Relaxed structures from a DFT study of one Zn atom on free-standing pristine monolayer GaS

They can include metastable forms and reference structures, such as a clean host or a free molecule. Learned potentials proposed many of the starting structures, and made any amorphous part.

A slab (Ga32S32Zn), relaxed in r2SCAN+rVV10:
65
Lattice="14.3082 0 0 -7.1541 12.3913 0 0 0 19" pbc="T T F"
S 1.916 0.927 7.068
S 8.924 0.965 7.099
S -1.767 7.229 7.1
S 5.403 0.981 7.178
S 12.539 0.983 7.194
S 0.026 4.091 7.192
S 3.599 4.07 7.175
S 7.157 4.083 7.168
S 10.717 4.106 7.196
S 1.806 7.194 7.163
S 5.382 7.187 7.173
S 8.958 7.201 7.168
S -3.543 10.271 7.178
S 0.026 10.279 7.182
S 3.587 10.281 7.163
S 7.189 10.29 7.176
Ga 0.191 1.925 8.191
Ga 7.192 2.013 8.237
Ga 10.678 2.009 8.227
Ga 1.818 5.131 8.234
Ga 5.376 5.119 8.246
Ga 8.923 5.142 8.244
Ga -1.793 5.187 8.229
Ga -3.541 8.206 8.237
Ga 0.007 8.209 8.239
Ga 3.59 8.221 8.243
Ga 7.17 8.226 8.246
Ga 1.808 11.33 8.239
Ga 5.381 11.302 8.235
Ga 3.618 2.003 8.252
Ga -5.319 11.306 8.252
Ga -1.759 11.309 8.251
Ga -1.508 2.899 9.734
Ga 3.618 1.99 10.705
Ga 7.174 2.015 10.685
Ga 10.553 1.972 10.713
Ga 1.797 5.129 10.663
Ga 5.363 5.12 10.683
Ga 8.907 5.151 10.676
Ga -1.824 5.313 10.711
Ga -3.552 8.221 10.685
Ga 0.013 8.22 10.689
Ga 3.588 8.222 10.681
Ga 7.162 8.237 10.684
Ga -5.308 11.312 10.705
Ga -1.76 11.309 10.688
Ga 1.802 11.319 10.69
Ga 5.372 11.32 10.664
Zn 0.36 1.828 10.806
S 12.504 1.014 11.668
S -0.02 4.105 11.668
S 3.575 4.077 11.746
S 10.702 4.115 11.717
S 7.171 10.306 11.746
S 5.416 0.983 11.76
S 7.148 4.085 11.757
S 1.805 7.187 11.754
S 5.377 7.189 11.753
S 8.951 7.208 11.757
S -3.537 10.258 11.76
S 0.028 10.278 11.756
S 3.592 10.284 11.755
S 2.01 0.873 11.933
S 8.869 0.942 11.869
S -1.775 7.288 11.867
